Relaxed structures from a DFT study of PH3 adsorbed on bare β-Ga2O3(010)

They can include metastable forms and reference structures, such as a clean host or a free molecule. Learned potentials proposed many of the starting structures, and made any amorphous part.

A slab (Ga48H3O72P), relaxed in r2SCAN+rVV10 with the first 40 atoms held:
124
Lattice="11.595 0 0 -2.9132 11.8541 0 0 0 25" pbc="T T F"
O 1.456 0.069 5.014
O 7.253 0.069 5.014
O 1.499 3.641 5.036
O 7.296 3.641 5.036
O 4.134 3.983 5
O 9.931 3.983 5
O -1.263 7.878 5.001
O 4.535 7.878 5.001
O 1.372 8.219 5.035
O 7.17 8.219 5.035
O 1.415 11.791 5.014
O 7.213 11.791 5.014
Ga 1.415 1.8 5.404
Ga 7.213 1.8 5.404
Ga -0.049 4.481 5.366
Ga 5.748 4.481 5.366
Ga 2.92 7.38 5.366
Ga 8.718 7.38 5.366
Ga 1.456 10.06 5.404
Ga 7.253 10.06 5.404
Ga 4.34 0.983 6.488
Ga 10.137 0.983 6.488
Ga 3.006 4.064 6.47
Ga 8.803 4.064 6.47
Ga -0.135 7.796 6.471
Ga 5.663 7.796 6.471
Ga -1.469 10.877 6.488
Ga 4.329 10.877 6.488
O 0.099 5.854 6.574
O 5.896 5.854 6.574
O 2.772 6.006 6.574
O 8.57 6.006 6.574
O 0.068 2.008 6.723
O 5.866 2.008 6.723
O 2.818 2.07 6.684
O 8.616 2.07 6.684
O 0.053 9.79 6.684
O 5.85 9.79 6.684
O 2.803 9.852 6.723
O 8.6 9.852 6.723
O 4.296 0.015 8.11
O 7.293 0.002 8.085
O 1.552 3.879 8.127
O 7.353 3.883 8.13
O 4.179 4.075 8.052
O 9.981 4.079 8.06
O -1.32 7.785 8.064
O 4.483 7.793 8.059
O 1.302 7.983 8.125
O 7.108 7.982 8.129
O -1.417 11.851 8.085
O 7.177 11.852 8.086
Ga 0.005 4.928 8.199
Ga 5.797 4.92 8.194
Ga 2.861 6.949 8.189
Ga 8.656 6.93 8.198
Ga 7.346 9.95 8.241
Ga 1.543 9.962 8.237
Ga 1.327 1.906 8.251
Ga 7.123 1.909 8.252
Ga 2.991 4.024 9.541
Ga 10.116 1.014 9.594
O 8.573 2.059 9.646
Ga 8.799 4.011 9.551
Ga -0.137 7.83 9.551
Ga 5.662 7.836 9.552
Ga -1.449 10.85 9.594
Ga 4.347 10.858 9.597
Ga 4.314 1.017 9.65
O 0.151 1.836 9.748
O 5.941 1.852 9.743
O 2.76 2.047 9.666
O 0.018 5.928 9.723
O 2.814 5.938 9.695
O 5.844 5.937 9.701
O 8.64 5.927 9.719
O 0.103 9.79 9.674
O 5.899 9.807 9.681
O 2.748 9.962 9.72
O 8.528 9.992 9.735
O 4.257 3.966 11.021
O 7.284 3.847 11.124
O 1.505 3.852 11.104
O 10.05 3.904 11.087
O 4.399 7.929 11.086
O -1.393 7.966 11.102
O 1.368 7.987 11.135
O 7.153 7.993 11.109
O 4.227 0.011 11.217
O 10.005 0.076 11.214
O -1.359 11.737 11.234
O 4.418 11.777 11.226
Ga 1.337 1.848 11.348
Ga -0.01 4.923 11.317
Ga 5.779 4.955 11.3
Ga 2.887 6.872 11.313
Ga 8.679 6.913 11.313
Ga 1.572 9.96 11.285
Ga 7.329 9.994 11.313
Ga 7.014 1.869 11.374
Ga 10.144 1.47 12.402
Ga 2.949 4.079 12.361
Ga 8.689 4.126 12.389
Ga -0.032 7.7 12.406
Ga 5.758 7.715 12.391
Ga -1.527 10.296 12.361
Ga 4.291 10.378 12.398
Ga 4.301 1.145 12.683
O 2.829 2.255 12.699
O 0.171 1.926 12.797
O 5.882 1.915 12.808
O 8.591 2.29 12.778
O 2.87 5.814 12.778
O 8.668 5.859 12.782
O -0.012 5.973 12.791
O 5.799 5.988 12.787
O 0.026 9.527 12.845
O 5.826 9.55 12.78
O 2.667 9.918 12.804
O 8.445 9.884 12.791
P 0.918 11.724 14.7
H 1.563 10.51 14.956
H -0.424 11.442 15.009
H 4.164 0.644 15.829

A slab (Ga48H3O72P), relaxed in r2SCAN+rVV10 with the first 40 atoms held:
124
Lattice="11.595 0 0 -2.9132 11.8541 0 0 0 25" pbc="T T F"
O 1.456 0.069 5.014
O 7.253 0.069 5.014
O 1.499 3.641 5.036
O 7.296 3.641 5.036
O 4.134 3.983 5
O 9.931 3.983 5
O -1.263 7.878 5.001
O 4.535 7.878 5.001
O 1.372 8.219 5.035
O 7.17 8.219 5.035
O 1.415 11.791 5.014
O 7.213 11.791 5.014
Ga 1.415 1.8 5.404
Ga 7.213 1.8 5.404
Ga -0.049 4.481 5.366
Ga 5.748 4.481 5.366
Ga 2.92 7.38 5.366
Ga 8.718 7.38 5.366
Ga 1.456 10.06 5.404
Ga 7.253 10.06 5.404
Ga 4.34 0.983 6.488
Ga 10.137 0.983 6.488
Ga 3.006 4.064 6.47
Ga 8.803 4.064 6.47
Ga -0.135 7.796 6.471
Ga 5.663 7.796 6.471
Ga -1.469 10.877 6.488
Ga 4.329 10.877 6.488
O 0.099 5.854 6.574
O 5.896 5.854 6.574
O 2.772 6.006 6.574
O 8.57 6.006 6.574
O 0.068 2.008 6.723
O 5.866 2.008 6.723
O 2.818 2.07 6.684
O 8.616 2.07 6.684
O 0.053 9.79 6.684
O 5.85 9.79 6.684
O 2.803 9.852 6.723
O 8.6 9.852 6.723
O 4.288 0.009 8.085
O 7.29 0.008 8.086
O 10.086 0.004 8.086
O 1.569 3.877 8.125
O 7.359 3.878 8.129
O 4.192 4.075 8.064
O 9.983 4.067 8.059
O -1.307 7.785 8.053
O 4.485 7.78 8.06
O 1.32 7.981 8.127
O 7.114 7.977 8.13
O -1.425 11.845 8.11
Ga 1.329 1.897 8.237
Ga 7.12 1.911 8.241
Ga 0.01 4.911 8.19
Ga 5.81 4.93 8.199
Ga 2.867 6.932 8.199
Ga 8.669 6.939 8.194
Ga 1.544 9.954 8.251
Ga 7.343 9.951 8.253
Ga -0.119 7.835 9.542
Ga 4.321 1.01 9.595
Ga 10.12 1.001 9.598
Ga 3.009 4.03 9.551
Ga 8.805 4.024 9.552
Ga 5.668 7.849 9.552
O 5.893 9.8 9.645
Ga 4.351 10.846 9.594
O 0.123 1.898 9.72
O 5.939 1.869 9.735
O 2.768 2.07 9.674
O 8.568 2.053 9.682
O 0.059 5.922 9.695
O 2.854 5.932 9.724
O 5.828 5.933 9.719
O 8.623 5.923 9.701
O 0.111 9.813 9.666
O 2.72 10.024 9.748
O 8.526 10.009 9.744
Ga -1.442 10.843 9.651
O -1.384 7.894 11.021
O 1.506 3.873 11.135
O 4.266 3.893 11.103
O 7.315 3.867 11.11
O 10.069 3.932 11.086
O 1.368 8.008 11.104
O 4.418 7.957 11.088
O 7.185 8.013 11.125
O 4.231 0.123 11.235
O 10.05 0.083 11.229
O -1.355 11.85 11.218
O 4.463 11.784 11.214
Ga 1.301 1.9 11.284
Ga 7.139 1.866 11.312
Ga 5.789 4.947 11.314
Ga -0.014 4.988 11.313
Ga 2.883 6.937 11.318
Ga 8.689 6.904 11.3
Ga 1.537 10.012 11.349
Ga 7.456 9.991 11.377
Ga 10.178 1.482 12.4
Ga 4.401 1.565 12.36
Ga 8.71 4.144 12.392
Ga 2.906 4.16 12.407
Ga 5.779 7.734 12.389
Ga -0.075 7.781 12.362
Ga 4.325 10.39 12.402
O 0.045 9.605 12.699
Ga -1.426 10.717 12.685
O 0.206 1.947 12.803
O 6.024 1.976 12.791
O 2.848 2.333 12.847
O 8.642 2.31 12.781
O 2.885 5.886 12.792
O 8.669 5.872 12.788
O 0.003 6.046 12.778
O 5.8 6.002 12.782
O 5.878 9.571 12.779
O 2.703 9.934 12.798
O 8.589 9.946 12.811
P 1.958 0.143 14.698
H 1.305 1.355 14.947
H 3.299 0.432 15.003
H -1.283 11.225 15.83

A slab (Ga48H3O72P), relaxed in r2SCAN+rVV10 with the first 40 atoms held:
124
Lattice="11.595 0 0 -2.9132 11.8541 0 0 0 25" pbc="T T F"
O 1.456 0.069 5.014
O 7.253 0.069 5.014
O 1.499 3.641 5.036
O 7.296 3.641 5.036
O 4.134 3.983 5
O 9.931 3.983 5
O -1.263 7.878 5.001
O 4.535 7.878 5.001
O 1.372 8.219 5.035
O 7.17 8.219 5.035
O 1.415 11.791 5.014
O 7.213 11.791 5.014
Ga 1.415 1.8 5.404
Ga 7.213 1.8 5.404
Ga -0.049 4.481 5.366
Ga 5.748 4.481 5.366
Ga 2.92 7.38 5.366
Ga 8.718 7.38 5.366
Ga 1.456 10.06 5.404
Ga 7.253 10.06 5.404
Ga 4.34 0.983 6.488
Ga 10.137 0.983 6.488
Ga 3.006 4.064 6.47
Ga 8.803 4.064 6.47
Ga -0.135 7.796 6.471
Ga 5.663 7.796 6.471
Ga -1.469 10.877 6.488
Ga 4.329 10.877 6.488
O 0.099 5.854 6.574
O 5.896 5.854 6.574
O 2.772 6.006 6.574
O 8.57 6.006 6.574
O 0.068 2.008 6.723
O 5.866 2.008 6.723
O 2.818 2.07 6.684
O 8.616 2.07 6.684
O 0.053 9.79 6.684
O 5.85 9.79 6.684
O 2.803 9.852 6.723
O 8.6 9.852 6.723
O 4.288 0.009 8.085
O 7.289 0.008 8.086
O 10.086 0.004 8.086
O 1.569 3.877 8.125
O 7.358 3.878 8.129
O 4.191 4.075 8.063
O 9.983 4.066 8.059
O -1.308 7.785 8.052
O 4.485 7.781 8.06
O 1.319 7.981 8.127
O 7.113 7.977 8.13
O -1.425 11.845 8.11
Ga 1.328 1.897 8.237
Ga 7.12 1.91 8.241
Ga 0.01 4.91 8.189
Ga 5.81 4.93 8.198
Ga 2.866 6.932 8.199
Ga 8.669 6.94 8.194
Ga 1.544 9.955 8.251
Ga 7.342 9.951 8.252
Ga 3.009 4.03 9.55
Ga -0.12 7.835 9.541
Ga 4.32 1.01 9.595
Ga 10.119 1.002 9.597
Ga 8.804 4.024 9.551
Ga 5.667 7.849 9.552
O 5.893 9.801 9.646
Ga -1.443 10.842 9.65
Ga 4.35 10.846 9.594
O 0.123 1.898 9.719
O 5.938 1.868 9.735
O 2.768 2.07 9.674
O 8.567 2.053 9.682
O 0.058 5.921 9.695
O 2.853 5.932 9.723
O 5.827 5.934 9.718
O 8.623 5.923 9.701
O 0.111 9.813 9.666
O 2.72 10.024 9.748
O 8.525 10.008 9.742
O -1.385 7.894 11.021
O 1.504 3.872 11.135
O 4.265 3.895 11.101
O 7.313 3.867 11.109
O 10.068 3.931 11.086
O 1.367 8.008 11.104
O 4.416 7.957 11.087
O 7.182 8.012 11.124
O 4.23 0.122 11.235
O 10.048 0.083 11.227
O -1.356 11.848 11.217
O 4.462 11.783 11.214
Ga 1.3 1.9 11.284
Ga 7.137 1.866 11.312
Ga 5.788 4.948 11.313
Ga -0.015 4.987 11.313
Ga 2.882 6.936 11.317
Ga 8.687 6.905 11.3
Ga 1.534 10.011 11.348
Ga 7.452 9.991 11.374
Ga 10.177 1.483 12.399
Ga 4.4 1.561 12.364
Ga 8.708 4.145 12.391
Ga 2.906 4.159 12.406
Ga 5.777 7.734 12.389
Ga -0.077 7.78 12.361
Ga 4.322 10.39 12.402
O 0.042 9.604 12.7
Ga -1.43 10.713 12.683
O 0.205 1.944 12.803
O 6.022 1.975 12.791
O 2.848 2.333 12.845
O 8.641 2.311 12.78
O 2.883 5.886 12.791
O 8.667 5.872 12.787
O 0.001 6.046 12.778
O 5.798 6.001 12.781
O 5.875 9.57 12.778
O 2.7 9.934 12.798
O 8.585 9.943 12.807
P 1.952 0.138 14.698
H 1.313 1.357 14.947
H 3.296 0.415 15.002
H -1.295 11.223 15.83

A slab (Ga48H3O72P), relaxed in r2SCAN+rVV10 with the first 40 atoms held:
124
Lattice="11.595 0 0 -2.9132 11.8541 0 0 0 25" pbc="T T F"
O 1.456 0.069 5.014
O 7.253 0.069 5.014
O 1.499 3.641 5.036
O 7.296 3.641 5.036
O 4.134 3.983 5
O 9.931 3.983 5
O -1.263 7.878 5.001
O 4.535 7.878 5.001
O 1.372 8.219 5.035
O 7.17 8.219 5.035
O 1.415 11.791 5.014
O 7.213 11.791 5.014
Ga 1.415 1.8 5.404
Ga 7.213 1.8 5.404
Ga -0.049 4.481 5.366
Ga 5.748 4.481 5.366
Ga 2.92 7.38 5.366
Ga 8.718 7.38 5.366
Ga 1.456 10.06 5.404
Ga 7.253 10.06 5.404
Ga 4.34 0.983 6.488
Ga 10.137 0.983 6.488
Ga 3.006 4.064 6.47
Ga 8.803 4.064 6.47
Ga -0.135 7.796 6.471
Ga 5.663 7.796 6.471
Ga -1.469 10.877 6.488
Ga 4.329 10.877 6.488
O 0.099 5.854 6.574
O 5.896 5.854 6.574
O 2.772 6.006 6.574
O 8.57 6.006 6.574
O 0.068 2.008 6.723
O 5.866 2.008 6.723
O 2.818 2.07 6.684
O 8.616 2.07 6.684
O 0.053 9.79 6.684
O 5.85 9.79 6.684
O 2.803 9.852 6.723
O 8.6 9.852 6.723
O 1.492 0.004 8.088
O 4.29 0.005 8.086
O 10.086 0.009 8.088
O 1.559 3.878 8.128
O 7.363 3.876 8.124
O 4.184 4.066 8.059
O 9.986 4.073 8.06
O -1.313 7.787 8.059
O 4.486 7.787 8.054
O 1.315 7.981 8.13
O 7.111 7.982 8.125
O 4.375 11.845 8.107
Ga 1.324 1.909 8.242
Ga 7.126 1.899 8.24
Ga 0.009 4.926 8.197
Ga 5.806 4.912 8.19
Ga 2.868 6.938 8.194
Ga 8.663 6.939 8.195
Ga 1.548 9.952 8.25
Ga 7.34 9.955 8.247
Ga 8.803 4.031 9.549
Ga 5.671 7.832 9.543
Ga 4.322 1.007 9.597
Ga 10.118 1.013 9.601
Ga 3.003 4.021 9.551
Ga -0.131 7.847 9.551
Ga -1.448 10.847 9.599
Ga 4.353 10.846 9.643
O 0.141 1.866 9.736
O 5.931 1.88 9.728
O 2.768 2.053 9.675
O 8.564 2.063 9.674
O 0.034 5.936 9.711
O 2.826 5.922 9.702
O 5.844 5.92 9.697
O 8.64 5.935 9.712
O 0.101 9.806 9.658
O 5.906 9.81 9.67
O 2.727 10.009 9.745
O 8.521 10.011 9.742
O 4.409 7.9 11.034
O 1.507 3.864 11.112
O 4.263 3.92 11.084
O 7.303 3.872 11.122
O 10.058 3.92 11.081
O -1.386 7.95 11.08
O 1.374 8.01 11.121
O 7.161 7.999 11.104
O 4.239 0.085 11.225
O 10.024 0.098 11.228
O -1.348 11.784 11.219
O 4.443 11.823 11.239
Ga 1.32 1.868 11.322
Ga 7.116 1.894 11.299
Ga -0.013 4.954 11.308
Ga 5.78 4.967 11.308
Ga 2.882 6.905 11.3
Ga 8.68 6.924 11.309
Ga 7.333 9.996 11.332
Ga 1.608 9.994 11.355
Ga 4.368 1.481 12.401
Ga 10.177 1.493 12.41
Ga 2.905 4.142 12.393
Ga 8.71 4.154 12.396
Ga -0.033 7.734 12.39
Ga 5.73 7.746 12.365
Ga -1.495 10.4 12.416
Ga 4.336 10.595 12.613
O 5.835 9.575 12.71
O 5.995 1.94 12.795
O 0.2 1.958 12.796
O 2.828 2.307 12.775
O 8.633 2.324 12.797
O 2.868 5.87 12.783
O 8.675 5.881 12.786
O -0.001 6.002 12.78
O 5.795 6.017 12.778
O 0.056 9.572 12.77
O 2.731 9.936 12.812
O 8.478 9.933 12.797
H 7.025 0.634 14.009
H 6.049 11.6 14.305
P 7.823 0.102 15.078
H 4.373 10.639 15.081
